Relaxed crystal structures

Cs2AgLuCl6 (Fm-3m), relaxed in r2SCAN:
{"group": "Fm-3m", "cell": {"a": 10.632}, "sites": [["Cs", "8c", 0.25, 0.25, 0.25], ["Ag", "4a", 0, 0, 0], ["Lu", "4b", 0.5, 0.5, 0.5], ["Cl", "24e", 0.2574, 0, 0]]}

Cs2AgBiCl6 (Fm-3m), relaxed in r2SCAN:
{"group": "Fm-3m", "cell": {"a": 10.817}, "sites": [["Cs", "8c", 0.25, 0.25, 0.25], ["Ag", "4a", 0, 0, 0], ["Bi", "4b", 0.5, 0.5, 0.5], ["Cl", "24e", 0.2496, 0, 0]]}

Cs2TlAgCl6 (Fm-3m), relaxed in r2SCAN:
{"group": "Fm-3m", "cell": {"a": 10.606}, "sites": [["Cs", "8c", 0.25, 0.25, 0.25], ["Ag", "4a", 0, 0, 0], ["Tl", "4b", 0.5, 0.5, 0.5], ["Cl", "24e", 0.2523, 0, 0]]}

Cs2AgLaCl6 (Fm-3m), relaxed in r2SCAN:
{"group": "Fm-3m", "cell": {"a": 10.981}, "sites": [["Cs", "8c", 0.25, 0.25, 0.25], ["Ag", "4a", 0, 0, 0], ["La", "4b", 0.5, 0.5, 0.5], ["Cl", "24e", 0.2479, 0, 0]]}

Cs2KAgCl6 (Fm-3m), relaxed in r2SCAN:
{"group": "Fm-3m", "cell": {"a": 10.89}, "sites": [["Cs", "8c", 0.25, 0.25, 0.25], ["Ag", "4a", 0, 0, 0], ["K", "4b", 0.5, 0.5, 0.5], ["Cl", "24e", 0.2285, 0, 0]]}

Cs2NaAgCl6 (Fm-3m), relaxed in r2SCAN:
{"group": "Fm-3m", "cell": {"a": 10.506}, "sites": [["Cs", "8c", 0.25, 0.25, 0.25], ["Ag", "4a", 0, 0, 0], ["Na", "4b", 0.5, 0.5, 0.5], ["Cl", "24e", 0.2382, 0, 0]]}

Cs2AgBaCl6 (Fm-3m), relaxed in r2SCAN:
{"group": "Fm-3m", "cell": {"a": 11.133}, "sites": [["Cs", "8c", 0.25, 0.25, 0.25], ["Ag", "4a", 0, 0, 0], ["Ba", "4b", 0.5, 0.5, 0.5], ["Cl", "24e", 0.233, 0, 0]]}

Cs2AgEuCl6 (Fm-3m), relaxed in r2SCAN:
{"group": "Fm-3m", "cell": {"a": 10.777}, "sites": [["Cs", "8c", 0.25, 0.25, 0.25], ["Ag", "4a", 0, 0, 0], ["Eu", "4b", 0.5, 0.5, 0.5], ["Cl", "24e", 0.249, 0, 0]]}
